Relaxed point defects in BaAu2Zn3 (C2/m)

Each is one defect in a periodic cell, named by the atoms that it adds and removes. Nearby atoms may have rearranged, and its site needn't be the most stable one. Unless it was free, the lattice is the bulk crystal's, which may come from another functional.

One interstitial H atom (Au12Ba6HZn18), relaxed in r2SCAN with the lattice free:
37
Lattice="-3.3473 0 7.3283 11.4082 6.6517 -7.3695 -22.8164 0 14.739" pbc="T T T"
Zn 6.516 4.469 -3.436
Ba 2.12 4.447 0.507
Au -0.372 2.249 1.288
Zn -2.697 2.215 2.473
Zn -1.05 4.454 2.516
Zn -4.892 2.222 3.934
Zn -0.796 2.259 4.55
Zn -2.413 0.019 4.638
Au 0.653 4.448 4.578
Zn -2.411 4.459 4.678
Au -3.048 2.228 5.873
Ba -5.547 0.019 6.729
Ba -5.563 4.456 6.684
Ba -9.288 2.244 7.877
Au -11.772 0.019 8.691
Au -11.781 4.442 8.658
Zn -14.105 4.476 9.842
Zn -14.084 0.019 9.904
Au -7.444 0.019 9.908
Zn -12.458 2.236 9.885
Au -7.439 4.445 9.946
Zn -9.943 0.019 10.646
Zn -9.954 4.486 10.625
Zn -16.305 0.019 11.291
Au -10.755 2.242 11.947
Zn -12.204 4.432 11.919
Zn -12.155 0.019 12.034
Zn -13.819 2.231 12.047
Au -14.456 4.462 13.242
Au -14.459 0.019 13.259
H -18.437 0.019 13.855
Ba -16.971 2.234 14.054
Ba -20.681 0.019 15.274
Zn -23.665 0.019 17.329
Au -18.847 2.246 17.315
Zn -21.362 2.204 17.994
Au -22.188 0.019 19.461

One interstitial He atom (Au24Ba12HeZn36), relaxed in r2SCAN with the lattice free:
73
Lattice="-15.8547 0 0.24 11.2906 -6.6912 -7.6036 -22.5812 0 15.2073" pbc="T T T"
Zn 0.696 -6.684 -4.851
Zn 2.257 -4.461 -4.884
Zn -5.643 -6.679 -4.746
Zn -7.212 -4.461 -4.736
Au -8.568 -6.681 -4.539
Au -0.629 -4.461 -4.529
Zn 4.766 -6.685 -4.113
Zn -3.169 -4.461 -3.982
Zn -9.366 -4.461 -3.208
Au 3.954 -4.461 -2.797
Zn -6.874 -6.677 -2.459
Zn -5.299 -4.461 -2.45
Zn 1.113 -4.461 -2.538
Au 0.362 -6.69 -1.346
Au 0.362 -2.232 -1.346
Au -7.577 -4.461 -1.225
Ba -2.126 -4.461 -0.608
Ba -10.061 -2.229 -0.49
Ba -5.827 -2.229 0.764
Ba -13.776 -4.461 0.897
Ba -13.778 -0.046 0.915
Au -8.305 -4.461 1.543
Au -8.32 -0.002 1.521
Au -16.25 -2.231 1.657
Zn -10.66 -4.461 2.602
Zn -9.043 -2.226 2.733
Zn -16.949 -4.461 2.857
Zn -18.524 -2.215 2.859
Au -11.927 -2.223 2.932
Au -19.818 -4.461 3.064
Zn -6.466 -4.461 3.486
Zn -14.441 -2.231 3.628
Zn -12.721 -4.461 4.253
Zn -12.734 -0.027 4.292
Zn -20.656 -2.224 4.385
Zn -8.768 -4.461 4.682
Au -7.325 -6.673 4.798
Au -7.325 -2.248 4.798
Au -15.244 -4.461 4.937
Zn -10.239 -2.221 5.041
Au -15.256 0 4.954
Zn -16.576 -6.69 5.145
Zn -16.576 -2.232 5.145
Zn -8.644 -0.017 5.051
Zn -18.14 -4.461 5.162
Au -10.918 -4.461 6.213
Au -18.851 -2.217 6.353
Ba -13.416 -6.687 7.003
Ba -13.416 -2.235 7.003
Ba -21.257 -4.461 7.066
Ba -21.352 -0.001 7.114
He -23.828 -4.461 7.707
Ba -17.115 -4.461 8.376
Ba -17.117 -0.001 8.368
Ba -25.069 -2.184 8.519
Au -19.61 -2.228 9.125
Au -27.51 -4.461 9.229
Au -27.541 0 9.261
Zn -20.334 -0.004 10.336
Zn -21.885 -2.237 10.356
Zn -28.224 -2.243 10.461
Zn -29.815 -0.016 10.463
Au -23.217 -0.007 10.536
Au -31.149 -2.241 10.668
Zn -17.815 -2.237 11.095
Zn -25.732 0.001 11.232
Zn -24.025 -2.204 11.896
Zn -31.947 -0.007 11.988
Au -26.547 -2.23 12.558
Zn -21.53 -0.01 12.645
Zn -29.455 -2.245 12.748
Zn -19.935 -2.213 12.654
Au -30.142 -0.014 13.957

One interstitial O atom (Au24Ba12OZn36), relaxed in r2SCAN with the lattice free:
73
Lattice="-15.8913 0 0.1773 11.2876 -6.6674 -7.5695 -22.5752 0 15.1389" pbc="T T T"
Zn 2.212 -4.475 -4.866
Zn -7.223 -4.473 -4.727
Au -0.627 -4.427 -4.507
Zn -3.161 -4.464 -3.964
Zn -9.421 -4.431 -3.256
Au 3.938 -4.442 -2.805
Zn 1.092 -4.465 -2.508
Zn -5.3 -4.454 -2.442
Au -7.61 -4.449 -1.279
Au 0.389 -2.217 -1.343
Ba -2.109 -4.446 -0.561
Ba -10.228 -2.075 -0.512
O -11.29 -0.005 0.379
Ba -5.813 -2.222 0.703
Ba -13.72 -0.005 0.788
Ba -13.766 -4.437 0.859
Au -8.341 -4.414 1.459
Au -16.231 -2.24 1.619
Au -8.208 -0.005 1.552
Zn -10.746 -0.005 2.276
Zn -10.636 -4.446 2.624
Zn -9.076 -2.202 2.703
Zn -18.511 -2.204 2.842
Au -19.856 -4.429 2.94
Zn -16.921 -4.447 2.858
Zn -16.866 -0.005 2.868
Au -19.878 -0.005 2.987
Au -11.914 -2.25 3.063
Zn -6.485 -4.386 3.403
Zn -6.477 -0.005 3.506
Zn -14.449 -2.213 3.606
Zn -12.723 -4.505 4.276
Zn -20.708 -2.246 4.314
Zn -12.638 -0.005 4.264
Zn -8.707 -4.476 4.813
Au -7.349 -2.235 4.764
Au -15.241 -4.451 4.951
Au -15.2 -0.005 4.968
Zn -8.672 -0.005 4.979
Zn -18.244 -4.447 5.073
Zn -16.587 -2.223 5.127
Zn -10.195 -2.212 5.061
Zn -18.213 -0.005 5.079
Au -10.899 -4.459 6.226
Au -18.897 -2.227 6.29
Au -10.895 -0.005 6.321
Ba -13.397 -2.231 7.008
Ba -21.392 -0.005 7.027
Ba -21.515 -4.602 7.058
Ba -17.101 -4.454 8.272
Ba -17.132 -0.005 8.31
Ba -25.054 -2.24 8.429
Au -19.629 -2.263 9.029
Au -27.519 -4.437 9.188
Au -27.508 -0.005 9.229
Zn -21.924 -2.231 10.194
Zn -20.406 -0.005 10.187
Zn -29.831 -0.005 10.306
Zn -28.208 -2.23 10.428
Au -23.234 -0.005 10.419
Au -31.144 -2.247 10.51
Zn -17.773 -2.29 10.973
Zn -25.712 -0.005 11.186
Zn -24.01 -2.171 11.845
Zn -31.922 -0.005 11.836
Au -18.592 -0.005 12.053
Zn -19.995 -2.201 12.382
Au -26.528 -2.225 12.52
Zn -21.554 -0.005 12.535
Zn -29.531 -2.23 12.642
Zn -27.893 -0.005 12.622
Au -30.172 -0.005 13.858
Ba -24.693 -0.005 14.607

One interstitial N atom (Au24Ba12NZn36), relaxed in r2SCAN with the lattice free:
73
Lattice="-16.0907 0 0.0619 11.3767 -6.659 -7.3582 -22.7534 0 14.7163" pbc="T T T"
Zn -7.341 -4.547 -4.769
Zn 2.325 -4.454 -4.722
Au -0.706 -4.431 -4.613
Zn -3.226 -4.522 -3.979
Zn -9.558 -4.473 -3.291
Zn -5.469 -4.477 -2.657
Zn 0.995 -4.447 -2.557
Au 4.019 -4.435 -2.646
Au -7.736 -4.454 -1.359
Au 0.364 -2.21 -1.402
Ba -2.228 -4.456 -0.617
Ba -10.195 -2.228 -0.557
Ba -5.88 -2.25 0.629
Ba -13.85 -0.003 0.605
Ba -13.94 -4.434 0.676
Au -8.386 -4.419 1.445
Au -16.393 -2.207 1.41
Au -8.385 -0.003 1.438
Zn -17.214 -4.415 2.589
Zn -9.052 -2.21 2.636
Zn -18.717 -2.117 2.589
Zn -10.702 -0.003 2.588
Au -4.13 -0.003 2.58
Zn -10.687 -4.449 2.663
Au -12.082 -2.234 2.745
Au -20.025 -4.393 2.805
Zn -16.737 -0.003 2.779
Zn -6.474 -4.434 3.346
Zn -14.603 -2.142 3.379
Zn -6.58 -0.003 3.379
Zn -12.88 -0.003 4.031
Zn -12.924 -4.458 4.053
Zn -20.934 -2.191 4.067
Au -15.464 -4.418 4.629
Zn -8.693 -4.491 4.749
Zn -16.845 -2.187 4.702
Au -7.358 -2.229 4.712
Zn -18.512 -0.003 4.685
Zn -10.382 -2.217 4.801
Zn -8.729 -0.003 4.828
Zn -18.384 -4.453 4.868
Au -15.356 -0.003 4.959
Au -11.013 -4.454 5.956
Au -19.113 -2.21 5.999
Au -11.026 -0.003 6.019
Ba -13.604 -2.209 6.741
Ba -21.571 -4.436 6.802
Ba -21.605 -0.003 6.848
N -14.841 -0.003 7.211
Ba -17.309 -0.003 7.886
Ba -17.256 -4.414 7.987
Ba -25.317 -2.231 8.035
Au -27.77 -4.458 8.768
Au -19.763 -2.245 8.803
Au -27.779 -0.003 8.917
Zn -14.333 -0.003 9.116
Zn -28.59 -2.249 9.947
Zn -22.064 -2.215 10.022
Au -23.456 -0.003 10.019
Zn -20.37 -0.003 10.02
Au -31.401 -2.271 10.163
Zn -17.851 -2.23 10.705
Zn -25.928 -0.003 10.786
Zn -24.301 -2.206 11.411
Zn -32.097 -0.003 11.37
Au -26.84 -2.246 11.987
Zn -20.07 -2.173 12.107
Au -34.661 -0.003 12.074
Zn -28.204 -0.003 12.051
Zn -21.815 -0.003 12.109
Zn -29.76 -2.211 12.226
Au -30.415 -0.003 13.445
Ba -24.904 -0.003 14.205

One interstitial C atom (Au24Ba12CZn36), relaxed in r2SCAN with the lattice free:
73
Lattice="-16.2105 -0.0001 0.1158 11.4868 -6.6344 -7.4014 -22.9736 -0.0001 14.8028" pbc="T T T"
Ba -2.596 -6.631 -6.688
Zn 0.748 -6.5 -4.853
C 0.983 -4.425 -4.857
Zn 2.991 -4.425 -4.882
Zn -5.765 -6.607 -4.696
Au -8.82 -6.631 -4.551
Zn -7.408 -4.425 -4.635
Au -1.146 -4.425 -4.614
Zn 4.855 -6.571 -4.006
Zn -3.537 -4.425 -3.946
Zn -9.63 -4.425 -3.205
Zn 1.103 -4.425 -2.738
Zn -7.095 -6.614 -2.508
Au -12.14 -4.425 -2.39
Zn -5.498 -4.425 -2.374
Zn 2.723 -2.193 -2.383
Au 0.324 -6.576 -1.393
Au 0.324 -2.273 -1.393
Au -7.802 -4.425 -1.245
Ba -2.191 -4.425 -0.594
Ba -10.284 -2.203 -0.502
Ba -5.907 -6.628 0.668
Ba -14.066 -4.425 0.7
Ba -5.907 -2.222 0.668
Au -8.305 -0.113 1.365
Au -8.462 -4.425 1.525
Au -16.553 -2.198 1.531
Zn -10.817 -4.425 2.572
Zn -17.229 -4.425 2.704
Zn -18.886 -2.204 2.725
Zn -9.186 -2.162 2.656
Au -12.09 -2.125 2.742
Au -20.277 -4.425 2.775
Zn -6.559 -4.425 3.412
Zn -14.651 -2.198 3.42
Zn -12.93 -4.425 4.024
Zn -21.12 -2.212 4.148
Zn -13.051 -0.049 4.13
Au -7.42 -6.633 4.703
Au -15.437 -4.425 4.712
Au -7.42 -2.217 4.703
Zn -16.929 -6.572 4.786
Zn -18.604 -4.425 4.848
Zn -8.822 -4.425 4.764
Zn -16.929 -2.277 4.786
Au -15.602 -0.041 4.824
Zn -10.453 -2.181 4.859
Zn -8.764 -0.022 5.018
Au -11.123 -4.425 5.99
Au -19.243 -2.215 6.019
Ba -13.65 -2.179 6.792
Ba -21.77 -0.012 6.9
Ba -21.728 -4.425 6.963
Ba -17.237 -4.425 7.949
Ba -25.57 -2.218 8.115
Au -28.164 -4.425 8.796
Au -19.792 -2.102 8.766
Au -28.04 -0.017 8.933
Zn -22.226 -2.349 9.95
Zn -28.739 -2.242 10.107
Au -23.577 -0.09 10.143
Zn -20.672 -0.053 10.058
Zn -30.373 -0.011 10.127
Au -31.793 -2.219 10.252
Zn -18.119 -2.279 10.796
Zn -26.137 -0.017 10.821
Zn -24.538 -2.166 11.532
Zn -32.607 -0.003 11.549
Au -27.088 -2.174 12.226
Zn -30.069 -2.235 12.295
Zn -21.94 -0.034 12.261
Au -30.73 0 13.42
Ba -25.137 -0.036 14.193
